Relaxed structures: I4/mmm Bi2O2Se(112) on Pmn21 AgCd2GaS4(110)

2 cells of Bi2O2Se(112) on 1 of AgCd2GaS4(110), with [11-1] along [001]; the film is strained by −1.4% and −2.9% in the plane and +2.0% along its normal. The learned potential PET-MAD placed the film on the substrate, for up to three pairs of terminations. DFT then relaxed up to 6 Å on each side of the interface, with the rest of the substrate held and the rest of the film rigid, and the same atoms of each slab alone.

The interface (10 Ag, 36 Bi, 20 Cd, 10 Ga, 36 O, 40 S and 18 Se atoms), relaxed in r2SCAN+rVV10:
170
Lattice="6.6091 0 0 0 10.6688 0 0 0 61.44" pbc="T T F"
S 2.608 1.434 6.726
S 5.817 4.287 7.18
Ag 0.316 2.09 7.295
Cd 3.55 3.474 7.684
S 2.611 8.671 7.925
Ga 3.265 0.118 8.415
S 5.586 0.179 8.429
Cd 0.244 8.737 8.555
Ga 6.561 4.816 9.211
S 2.227 4.896 9.271
S 5.804 6.901 9.813
Cd 3.289 7.12 9.779
S 2.552 0.924 10.461
Cd 0.01 1.098 10.574
S 5.823 3.457 10.911
Ag 3.278 3.331 10.996
Ag 0.008 7.913 11.965
S 2.542 7.794 12.105
Cd 3.335 10.179 12.404
S 5.872 10.296 12.513
Cd 0.03 4.174 13.194
S 2.567 4.301 13.291
Ga 3.316 6.408 13.739
S 5.591 6.4 13.748
Ga 0.011 0.412 14.519
S 2.287 0.42 14.51
S 5.872 2.519 14.967
Cd 3.335 2.646 15.064
S 2.567 7.193 15.745
Cd 0.03 7.31 15.854
S 5.847 9.694 16.153
Ag 3.312 9.575 16.293
Ag 0.008 3.448 17.228
S 2.542 3.329 17.368
Cd 3.335 5.713 17.667
S 5.872 5.83 17.776
Cd 0.03 10.377 18.457
S 2.567 10.504 18.554
Ga 3.316 1.943 19.002
S 5.591 1.935 19.011
Ga 0.011 6.615 19.782
S 2.287 6.623 19.773
S 5.872 8.722 20.23
Cd 3.335 8.849 20.327
S 2.567 2.727 21.008
Cd 0.03 2.844 21.117
S 5.847 5.229 21.416
Ag 3.312 5.11 21.556
Ag 0.008 9.651 22.491
S 2.542 9.532 22.631
Cd 3.335 1.248 22.93
S 5.872 1.365 23.039
Cd 0.03 5.912 23.72
S 2.567 6.039 23.818
Ga 3.316 8.146 24.265
S 5.591 8.138 24.275
Ga 0.011 2.149 25.045
S 2.287 2.157 25.036
S 5.872 4.256 25.493
Cd 3.335 4.383 25.59
S 2.567 8.931 26.271
Cd 0.03 9.047 26.38
S 5.847 0.763 26.679
Ag 3.312 0.644 26.819
Ag 6.519 4.878 27.938
S 2.49 4.98 27.941
S 5.825 7.427 28.069
Cd 3.266 7.42 28.216
Cd 6.537 1.448 29.038
S 2.481 1.361 29.056
Ga 3.211 3.478 29.503
S 5.468 3.574 29.868
Ga 6.435 8.404 30.013
S 2.104 8.327 30.353
S 5.738 10.397 30.742
Cd 3.169 10.625 31.054
S 5.309 6.902 31.306
S 2.288 3.78 31.552
Ag 2.761 6.251 31.55
Cd 0.169 5.025 31.789
Bi 4.766 2.916 33.607
Bi 4.961 8.316 33.564
Se 3.214 0.417 33.707
O 6.504 4.348 33.976
O 6.472 1.709 34.106
O 0.008 7.045 34.144
O 6.596 9.638 34.142
Se 3.357 5.767 34.223
Bi 1.531 2.977 34.701
Bi 1.641 8.358 34.814
Bi 6.003 5.677 35.723
Bi 6.035 0.313 35.756
Se 4.376 2.995 36.416
O 1.118 1.666 36.533
O 1.115 4.321 36.525
O 1.126 7.044 36.599
Se 4.381 8.363 36.629
O 1.123 9.676 36.598
Bi 2.821 5.71 37.284
Bi 2.815 0.316 37.386
Bi 0.52 3.042 38.296
Bi 0.482 8.318 38.348
Se 5.487 0.343 39.123
O 2.183 1.675 39.118
O 2.184 4.349 39.119
Se 5.487 5.678 39.123
O 2.183 7.009 39.118
O 2.184 9.683 39.119
Bi 3.908 3.009 39.902
Bi 3.908 8.343 39.902
Bi 1.578 0.355 40.887
Bi 1.578 5.689 40.887
O 3.295 1.682 41.675
Se 6.598 3.011 41.679
O 3.294 4.342 41.674
O 3.295 7.016 41.675
Se 6.598 8.345 41.679
O 3.294 9.677 41.674
Bi 5.018 0.342 42.458
Bi 5.018 5.676 42.458
Bi 2.689 3.022 43.443
Bi 2.689 8.356 43.443
Se 1.099 0.343 44.234
O 4.404 1.675 44.23
O 4.406 4.349 44.23
Se 1.099 5.678 44.234
O 4.404 7.009 44.23
O 4.406 9.683 44.23
Bi 6.129 3.009 45.014
Bi 6.129 8.343 45.014
Bi 3.799 0.355 45.999
Bi 3.799 5.689 45.999
O 5.516 1.682 46.786
Se 2.209 3.011 46.79
O 5.515 4.342 46.785
O 5.516 7.016 46.786
Se 2.209 8.345 46.79
O 5.515 9.677 46.785
Bi 0.63 0.342 47.569
Bi 0.63 5.676 47.569
Bi 4.91 3.022 48.554
Bi 4.91 8.356 48.554
Se 3.32 0.343 49.346
O 0.016 1.675 49.341
O 0.018 4.349 49.342
Se 3.32 5.678 49.346
O 0.016 7.009 49.341
O 0.018 9.683 49.342
Bi 1.741 3.009 50.125
Bi 1.741 8.343 50.125
Bi 6.044 0.346 51.158
Bi 6.044 5.681 51.158
O 1.101 1.699 51.886
Se 4.42 3.011 51.943
O 1.103 4.323 51.886
O 1.101 7.033 51.886
Se 4.42 8.345 51.943
O 1.103 9.657 51.886
Bi 2.876 0.346 52.711
Bi 2.876 5.681 52.711
Bi 0.691 3.014 53.686
Bi 0.691 8.348 53.686
Se 5.481 0.345 54.342
O 2.336 1.721 54.33
O 2.33 4.31 54.333
Se 5.481 5.68 54.342
O 2.336 7.055 54.33
O 2.33 9.644 54.333
Bi 4.032 3.018 54.722
Bi 4.032 8.352 54.722

The strained slab of I4/mmm Bi2O2Se(112) alone (36 Bi, 36 O and 18 Se atoms), relaxed in r2SCAN+rVV10:
90
Lattice="6.6091 0 0 0 10.6688 0 0 0 34.56" pbc="T T F"
Bi 4.816 3.01 6.766
Bi 4.816 8.344 6.765
Se 3.334 0.342 7.158
O 6.497 1.71 7.175
O 6.497 4.307 7.175
Se 3.334 5.675 7.158
O 6.497 7.046 7.175
O 6.497 9.64 7.175
Bi 1.53 3.008 7.839
Bi 1.531 8.342 7.839
Bi 5.956 0.342 8.791
Bi 5.956 5.677 8.791
Se 4.389 3.009 9.542
Se 4.389 8.343 9.542
O 1.111 1.696 9.625
O 1.111 4.321 9.626
O 1.111 7.031 9.626
O 1.111 9.655 9.626
Bi 2.785 0.339 10.32
Bi 2.785 5.674 10.32
Bi 0.519 3.011 11.408
Bi 0.519 8.345 11.408
Se 5.497 0.338 12.166
O 2.193 1.67 12.161
O 2.194 4.344 12.162
Se 5.497 5.673 12.166
O 2.193 7.004 12.161
O 2.194 9.678 12.162
Bi 3.917 3.004 12.945
Bi 3.917 8.338 12.945
Bi 1.588 0.35 13.93
Bi 1.588 5.684 13.93
O 3.304 1.677 14.718
Se 6.607 3.006 14.722
O 3.303 4.337 14.717
O 3.304 7.011 14.718
Se 6.607 8.34 14.722
O 3.303 9.672 14.717
Bi 5.027 0.337 15.501
Bi 5.027 5.671 15.501
Bi 2.698 3.017 16.486
Bi 2.698 8.351 16.486
Se 1.108 0.338 17.277
O 4.414 1.67 17.273
O 4.415 4.344 17.273
Se 1.108 5.673 17.277
O 4.414 7.004 17.273
O 4.415 9.678 17.273
Bi 6.138 3.004 18.057
Bi 6.138 8.338 18.057
Bi 3.809 0.35 19.042
Bi 3.809 5.684 19.042
O 5.526 1.677 19.829
Se 2.219 3.006 19.833
O 5.524 4.337 19.828
O 5.526 7.011 19.829
Se 2.219 8.34 19.833
O 5.524 9.672 19.828
Bi 0.639 0.337 20.612
Bi 0.639 5.671 20.612
Bi 4.919 3.017 21.597
Bi 4.919 8.351 21.597
Se 3.329 0.338 22.389
O 0.026 1.67 22.384
O 0.027 4.344 22.385
Se 3.329 5.673 22.389
O 0.026 7.004 22.384
O 0.027 9.678 22.385
Bi 1.75 3.004 23.168
Bi 1.75 8.338 23.168
Bi 6.053 0.341 24.202
Bi 6.053 5.676 24.202
O 1.11 1.694 24.929
O 1.112 4.318 24.929
O 1.11 7.028 24.929
O 1.112 9.652 24.929
Se 4.429 3.006 24.986
Se 4.429 8.34 24.986
Bi 2.885 0.341 25.754
Bi 2.885 5.676 25.754
Bi 0.701 3.009 26.729
Bi 0.701 8.343 26.729
Se 5.49 0.34 27.386
O 2.345 1.716 27.373
O 2.34 4.305 27.376
Se 5.49 5.675 27.386
O 2.345 7.05 27.373
O 2.34 9.639 27.376
Bi 4.041 3.013 27.765
Bi 4.041 8.347 27.765
